Relaxed structures from a DFT study of these cases:
- Hf (P63/mmc)
- pseudomorphic Hf on monolayer WS2

They can include metastable forms and reference structures, such as a clean host or a free molecule. Learned potentials proposed many of the starting structures, and made any amorphous part.

Whole layers (HfS2W, net moment 0.4 μB), relaxed in r2SCAN+rVV10:
4
Lattice="3.1701 0 0 1.5851 2.7454 0 0 0 25.1" pbc="T T F"
S 1.585 0.915 1.984
W 0 0 3.541
S 1.585 0.915 5.145
Hf 1.585 0.915 7.701

Whole layers (HfS2W, net moment 0.6 μB), relaxed in r2SCAN+rVV10:
4
Lattice="3.1701 0 0 1.5851 2.7454 0 0 0 25.1" pbc="T T F"
S 1.387 0.801 2.032
W 4.557 2.631 3.566
S 1.387 0.801 5.264
Hf 4.557 2.631 6.969

Whole layers (HfS2W), relaxed in PBEsol:
4
Lattice="3.1463 0 0 1.5732 2.7248 0 0 0 24.9115" pbc="T T F"
S 1.376 0.795 2.008
W 4.523 2.611 3.55
S 1.377 0.795 5.238
Hf 4.523 2.611 6.919

Whole layers (HfS2W), relaxed in rev-vdW-DF2:
4
Lattice="3.1733 0 0 1.5866 2.7482 0 0 0 25.1254" pbc="T T F"
S 1.388 0.801 2.022
W 4.562 2.634 3.571
S 1.388 0.801 5.28
Hf 4.561 2.634 6.988

Whole layers (Hf2S2W, net moment 1 μB), relaxed in r2SCAN+rVV10:
5
Lattice="3.1701 0 0 1.5851 2.7454 0 0 0 25.1" pbc="T T F"
S 1.387 0.8 1.992
W 4.557 2.631 3.539
S 1.387 0.8 5.216
Hf 4.557 2.631 7.063
Hf 1.387 0.801 9.471

Whole layers (Hf2S2W, net moment 1 μB), relaxed in r2SCAN+rVV10:
5
Lattice="3.1701 0 0 1.5851 2.7454 0 0 0 25.1" pbc="T T F"
S 1.228 0.709 2.037
W 4.399 2.539 3.576
S 1.228 0.709 5.279
Hf 4.399 2.54 7.095
Hf 2.813 1.624 9.474

Whole layers (Hf2S2W, net moment 1.4 μB), relaxed in r2SCAN+rVV10:
5
Lattice="3.1701 0 0 1.5851 2.7454 0 0 0 25.1" pbc="T T F"
S 1.587 0.915 1.956
W 1.587 2.745 3.516
S 1.588 0.915 5.113
Hf 1.582 0.916 7.806
Hf 3.167 1.831 10.162

Whole layers (Hf2S2W, net moment 0.5 μB), relaxed in r2SCAN+rVV10:
5
Lattice="3.1701 0 0 1.5851 2.7454 0 0 0 25.1" pbc="T T F"
S 1.427 0.824 2.005
W 4.597 2.654 3.565
S 1.427 0.824 5.162
Hf 1.426 0.824 7.826
Hf 4.596 2.654 10.175

Whole layers (Hf2S2W), relaxed in PBEsol:
5
Lattice="3.1463 0 0 1.5732 2.7248 0 0 0 24.9115" pbc="T T F"
S 1.377 0.795 1.961
W 4.523 2.611 3.519
S 1.377 0.795 5.183
Hf 4.522 2.611 7.035
Hf 1.376 0.795 9.411

Whole layers (Hf2S2W), relaxed in rev-vdW-DF2:
5
Lattice="3.1733 0 0 1.5866 2.7482 0 0 0 25.1254" pbc="T T F"
S 1.388 0.801 1.976
W 4.561 2.634 3.541
S 1.388 0.801 5.222
Hf 4.562 2.634 7.106
Hf 1.388 0.802 9.487

Whole layers (Hf3S2W, net moment 1 μB), relaxed in r2SCAN+rVV10:
6
Lattice="3.1701 0 0 1.5851 2.7454 0 0 0 25.1" pbc="T T F"
S 1.387 0.801 1.977
W 4.557 2.631 3.518
S 1.387 0.801 5.205
Hf 4.557 2.631 6.987
Hf 1.387 0.801 9.566
Hf 2.972 1.716 11.979

Whole layers (Hf3S2W, net moment 0.7 μB), relaxed in r2SCAN+rVV10:
6
Lattice="3.1701 0 0 1.5851 2.7454 0 0 0 25.1" pbc="T T F"
S 1.255 0.725 2.014
W 4.425 2.555 3.554
S 1.255 0.725 5.246
Hf 4.425 2.555 7.018
Hf 1.255 0.724 9.597
Hf 4.425 2.555 11.984

Whole layers (Hf3S2W, net moment 0.9 μB), relaxed in r2SCAN+rVV10:
6
Lattice="3.1701 0 0 1.5851 2.7454 0 0 0 25.1" pbc="T T F"
S 1.387 0.8 1.987
W 4.557 2.631 3.52
S 1.387 0.801 5.226
Hf 4.557 2.631 6.979
Hf 2.972 1.716 9.538
Hf 1.387 0.801 11.948

Whole layers (Hf3S2W, net moment 0.7 μB), relaxed in r2SCAN+rVV10:
6
Lattice="3.1701 0 0 1.5851 2.7454 0 0 0 25.1" pbc="T T F"
S 1.519 0.877 2.026
W 4.689 2.707 3.559
S 1.519 0.877 5.268
Hf 4.689 2.707 7.009
Hf 3.105 1.793 9.562
Hf 4.69 2.707 11.956

Whole layers (Hf3S2W, net moment 1.1 μB), relaxed in r2SCAN+rVV10:
6
Lattice="3.1701 0 0 1.5851 2.7454 0 0 0 25.1" pbc="T T F"
S 1.425 0.824 1.97
W 4.595 2.654 3.53
S 1.426 0.824 5.127
Hf 1.426 0.824 7.768
Hf 4.597 2.654 10.29
Hf 1.429 0.824 12.703

Whole layers (Hf3S2W, net moment 1.5 μB), relaxed in r2SCAN+rVV10:
6
Lattice="3.1701 0 0 1.5851 2.7454 0 0 0 25.1" pbc="T T F"
S 1.426 0.823 1.963
W 4.596 2.653 3.523
S 1.427 0.823 5.12
Hf 1.427 0.825 7.763
Hf 4.596 2.655 10.295
Hf 3.011 1.74 12.724

Whole layers (Hf3S2W, net moment 0.3 μB), relaxed in r2SCAN+rVV10:
6
Lattice="3.1701 0 0 1.5851 2.7454 0 0 0 25.1" pbc="T T F"
S 1.561 0.9 1.997
W 4.731 2.731 3.556
S 1.561 0.9 5.153
Hf 1.556 0.899 7.8
Hf 4.726 2.73 10.324
Hf 1.556 0.899 12.737

Whole layers (Hf3S2W, net moment 1.6 μB), relaxed in r2SCAN+rVV10:
6
Lattice="3.1701 0 0 1.5851 2.7454 0 0 0 25.1" pbc="T T F"
S 1.584 0.915 1.916
W 3.169 0 3.477
S 1.584 0.915 5.076
Hf 1.585 0.915 7.738
Hf 3.17 1.831 10.282
Hf 0 0 12.707

Whole layers (Hf3S2W, net moment 0.2 μB), relaxed in r2SCAN+rVV10:
6
Lattice="3.1701 0 0 1.5851 2.7454 0 0 0 25.1" pbc="T T F"
S 1.451 0.84 1.952
W 4.621 2.67 3.512
S 1.451 0.84 5.11
Hf 1.453 0.838 7.774
Hf 3.038 1.753 10.308
Hf 1.453 0.838 12.72

Whole layers (Hf3S2W), relaxed in PBEsol:
6
Lattice="3.1463 0 0 1.5732 2.7248 0 0 0 24.9115" pbc="T T F"
S 1.376 0.795 1.954
W 4.523 2.611 3.502
S 1.376 0.795 5.187
Hf 4.523 2.611 6.958
Hf 1.377 0.795 9.518
Hf 4.523 2.611 11.866

Whole layers (Hf3S2W), relaxed in rev-vdW-DF2:
6
Lattice="3.1733 0 0 1.5866 2.7482 0 0 0 25.1254" pbc="T T F"
S 1.389 0.802 1.971
W 4.562 2.634 3.526
S 1.389 0.802 5.231
Hf 4.561 2.633 7.031
Hf 1.388 0.801 9.593
Hf 4.561 2.634 11.954
